Relaxed surfaces of K4UO5 (I4/m)

Miller indices refer to the conventional cell with roughly a = 8.6 Å, c = 5.0 Å. A slab's termination, or an adsorbate's site, needn't be the most stable one. Unless it was free, the lattice is the bulk crystal's, which may come from another functional.

A (001) slab with CO added as an adsorbate (1 C, 16 K, 21 O and 4 U atoms), relaxed in r2SCAN with the first 20 atoms held:
42
Lattice="8.7236 0 0 0 8.7236 0 0 0 22.8633" pbc="T T F"
K 3.21 1.908 6.392
K 6.816 3.21 6.392
K 1.908 5.514 6.392
K 5.514 6.816 6.392
O 6.798 0.495 6.523
O 0.495 1.925 6.523
O 8.229 6.798 6.523
O 1.925 8.229 6.523
U 0 0 6.713
O 4.362 4.362 6.802
O 0 0 8.931
O 3.741 2.407 8.91
O 6.317 3.741 8.91
U 4.362 4.362 8.919
O 2.407 4.983 8.91
O 4.983 6.317 8.91
K 6.046 1.009 8.987
K 1.009 2.678 8.987
K 7.714 6.046 8.987
K 2.678 7.714 8.987
K 5.429 7.058 11.337
K 3.346 1.665 11.407
K 7.035 3.309 11.391
K 1.682 5.412 11.364
U 0 0.012 11.463
O 6.771 0.629 11.457
O 0.63 1.968 11.466
O 4.357 4.381 11.489
O 8.106 6.774 11.471
O 1.955 8.111 11.469
O 0.012 0.011 13.564
U 4.334 4.321 13.658
O 6.205 3.896 13.756
O 2.486 4.874 13.753
O 4.966 6.657 13.784
O 3.802 2.398 13.896
K 1.105 2.444 14.044
K 6.119 0.879 14.131
K 7.753 6.285 14.073
K 2.427 7.76 14.091
C 5.03 6.727 15.142
O 4.699 5.641 15.72

A (001) slab with CO added as an adsorbate (1 C, 16 K, 21 O and 4 U atoms), relaxed in r2SCAN with the first 20 atoms held:
42
Lattice="8.7236 0 0 0 8.7236 0 0 0 22.8633" pbc="T T F"
K 3.21 1.908 6.392
K 6.816 3.21 6.392
K 1.908 5.514 6.392
K 5.514 6.816 6.392
O 6.798 0.495 6.523
O 0.495 1.925 6.523
O 8.229 6.798 6.523
O 1.925 8.229 6.523
U 0 0 6.713
O 4.362 4.362 6.802
O 0 0 8.931
O 3.741 2.407 8.91
O 6.317 3.741 8.91
U 4.362 4.362 8.919
O 2.407 4.983 8.91
O 4.983 6.317 8.91
K 6.046 1.009 8.987
K 1.009 2.678 8.987
K 7.714 6.046 8.987
K 2.678 7.714 8.987
U 8.723 0 11.446
K 3.351 1.677 11.373
K 7.042 3.348 11.374
O 4.361 4.361 11.422
K 1.678 5.371 11.371
K 5.374 7.038 11.382
O 6.767 0.621 11.456
O 0.622 1.954 11.456
O 8.099 6.768 11.455
O 1.953 8.099 11.455
U 4.357 4.353 13.643
O 0.001 8.721 13.562
O 3.865 2.425 13.837
O 6.288 3.872 13.835
O 2.437 4.86 13.83
O 4.866 6.301 13.866
K 6.267 1.146 13.983
K 1.155 2.448 13.982
K 7.587 6.27 13.976
K 2.454 7.58 13.976
C 4.783 5.092 16.211
O 5.172 5.697 17.085

A (001) slab with CO added as an adsorbate (1 C, 16 K, 21 O and 4 U atoms), relaxed in r2SCAN with the first 20 atoms held:
42
Lattice="8.7236 0 0 0 8.7236 0 0 0 22.8633" pbc="T T F"
K 3.21 1.908 6.392
K 6.816 3.21 6.392
K 1.908 5.514 6.392
K 5.514 6.816 6.392
O 6.798 0.495 6.523
O 0.495 1.925 6.523
O 8.229 6.798 6.523
O 1.925 8.229 6.523
U 0 0 6.713
O 4.362 4.362 6.802
O 0 0 8.931
O 3.741 2.407 8.91
O 6.317 3.741 8.91
U 4.362 4.362 8.919
O 2.407 4.983 8.91
O 4.983 6.317 8.91
K 6.046 1.009 8.987
K 1.009 2.678 8.987
K 7.714 6.046 8.987
K 2.678 7.714 8.987
U 0.001 -0.001 11.443
K 3.349 1.687 11.384
K 7.047 3.353 11.372
O 4.363 4.364 11.439
K 1.684 5.373 11.382
K 5.375 7.047 11.373
O 6.77 0.624 11.453
O 0.623 1.954 11.452
O 8.103 6.768 11.451
O 1.958 8.102 11.454
U 4.37 4.371 13.648
O 8.722 8.72 13.558
O 6.292 3.871 13.824
O 4.861 6.295 13.827
O 3.866 2.441 13.853
O 2.439 4.863 13.85
K 6.276 1.153 13.975
K 1.13 2.452 13.986
K 7.578 6.273 13.977
K 2.457 7.586 13.978
C 2.852 3.454 16.412
O 3.79 4.023 16.695

A (001) slab with CO added as an adsorbate (1 C, 16 K, 21 O and 4 U atoms), relaxed in r2SCAN with the first 20 atoms held:
42
Lattice="8.7236 0 0 0 8.7236 0 0 0 22.8633" pbc="T T F"
K 3.21 1.908 6.392
K 6.816 3.21 6.392
K 1.908 5.514 6.392
K 5.514 6.816 6.392
O 6.798 0.495 6.523
O 0.495 1.925 6.523
O 8.229 6.798 6.523
O 1.925 8.229 6.523
U 0 0 6.713
O 4.362 4.362 6.802
O 0 0 8.931
O 3.741 2.407 8.91
O 6.317 3.741 8.91
U 4.362 4.362 8.919
O 2.407 4.983 8.91
O 4.983 6.317 8.91
K 6.046 1.009 8.987
K 1.009 2.678 8.987
K 7.714 6.046 8.987
K 2.678 7.714 8.987
U 0 0.001 11.395
K 3.331 1.699 11.395
O 0.61 1.912 11.444
K 7.024 3.324 11.38
O 4.358 4.364 11.358
K 1.697 5.394 11.377
O 8.115 6.811 11.447
K 5.393 7.027 11.393
O 6.812 0.601 11.452
O 1.912 8.122 11.455
U 4.359 4.366 13.619
O 8.722 8.719 13.722
O 3.85 2.456 13.805
O 6.27 3.864 13.773
O 2.445 4.873 13.781
O 4.871 6.275 13.803
K 7.596 6.147 14.15
K 6.21 1.219 14.202
K 1.137 2.568 14.176
K 2.521 7.512 14.176
C 0.038 8.599 15.108
O 8.407 0.904 15.717

A (001) slab (16 K, 20 O and 4 U atoms), relaxed in r2SCAN with the first 20 atoms held:
40
Lattice="8.7236 0 0 0 8.7236 0 0 0 22.8633" pbc="T T F"
K 3.21 1.908 6.392
K 6.816 3.21 6.392
K 1.908 5.514 6.392
K 5.514 6.816 6.392
O 6.798 0.495 6.523
O 0.495 1.925 6.523
O 8.229 6.798 6.523
O 1.925 8.229 6.523
U 0 0 6.713
O 4.362 4.362 6.802
O 0 0 8.931
O 3.741 2.407 8.91
O 6.317 3.741 8.91
U 4.362 4.362 8.919
O 2.407 4.983 8.91
O 4.983 6.317 8.91
K 6.046 1.009 8.987
K 1.009 2.678 8.987
K 7.714 6.046 8.987
K 2.678 7.714 8.987
U 0 0 11.445
K 3.351 1.685 11.376
K 7.039 3.351 11.376
O 4.362 4.362 11.431
K 1.685 5.373 11.376
K 5.373 7.039 11.376
O 6.769 0.621 11.454
O 0.621 1.955 11.454
O 8.103 6.769 11.454
O 1.955 8.103 11.454
O 0 0 13.562
U 4.362 4.362 13.65
O 3.867 2.437 13.839
O 6.287 3.867 13.839
O 2.437 4.857 13.839
O 4.857 6.287 13.839
K 6.269 1.153 13.972
K 1.153 2.455 13.972
K 7.571 6.269 13.972
K 2.455 7.571 13.972

A (001) slab (16 K, 20 O and 4 U atoms), relaxed in HSE06+D4 with the first 20 atoms held:
40
Lattice="8.7236 0 0 0 8.7236 0 0 0 22.8633" pbc="T T F"
K 3.21 1.908 6.392
K 6.816 3.21 6.392
K 1.908 5.514 6.392
K 5.514 6.816 6.392
O 6.798 0.495 6.523
O 0.495 1.925 6.523
O 8.229 6.798 6.523
O 1.925 8.229 6.523
U 0 0 6.713
O 4.362 4.362 6.802
O 0 0 8.931
O 3.741 2.407 8.91
O 6.317 3.741 8.91
U 4.362 4.362 8.919
O 2.407 4.983 8.91
O 4.983 6.317 8.91
K 6.046 1.009 8.987
K 1.009 2.678 8.987
K 7.714 6.046 8.987
K 2.678 7.714 8.987
K 3.339 1.675 11.346
K 7.049 3.339 11.346
K 1.675 5.385 11.346
K 5.385 7.049 11.346
U 0 0 11.431
O 6.792 0.612 11.437
O 0.612 1.931 11.437
O 4.362 4.362 11.363
O 8.112 6.792 11.437
O 1.931 8.112 11.437
O 0 0 13.543
U 4.362 4.362 13.578
O 3.892 2.457 13.781
O 6.267 3.892 13.781
O 2.457 4.832 13.781
O 4.832 6.267 13.781
K 6.295 1.181 13.938
K 1.181 2.429 13.938
K 7.543 6.295 13.938
K 2.429 7.543 13.938

A (001) slab with CO added as an adsorbate (1 C, 16 K, 21 O and 4 U atoms), relaxed in HSE06+D4 with the first 20 atoms held:
42
Lattice="8.7236 0 0 0 8.7236 0 0 0 22.8633" pbc="T T F"
K 3.21 1.908 6.392
K 6.816 3.21 6.392
K 1.908 5.514 6.392
K 5.514 6.816 6.392
O 6.798 0.495 6.523
O 0.495 1.925 6.523
O 8.229 6.798 6.523
O 1.925 8.229 6.523
U 0 0 6.713
O 4.362 4.362 6.802
O 0 0 8.931
O 3.741 2.407 8.91
O 6.317 3.741 8.91
U 4.362 4.362 8.919
O 2.407 4.983 8.91
O 4.983 6.317 8.91
K 6.046 1.009 8.987
K 1.009 2.678 8.987
K 7.714 6.046 8.987
K 2.678 7.714 8.987
O 4.359 4.363 11.298
U 0 0.001 11.373
O 6.838 0.592 11.426
K 3.314 1.692 11.37
O 0.599 1.888 11.42
K 7.03 3.306 11.355
K 1.691 5.408 11.352
O 8.127 6.835 11.427
K 5.41 7.033 11.368
O 1.887 8.131 11.433
U 4.361 4.365 13.557
O 8.72 0.003 13.701
O 6.253 3.884 13.724
O 2.467 4.851 13.732
O 3.874 2.475 13.755
O 4.851 6.255 13.754
K 7.573 6.156 14.139
K 6.227 1.251 14.197
K 1.162 2.559 14.165
K 2.51 7.482 14.164
C 0.044 8.588 15.06
O 8.428 0.886 15.689
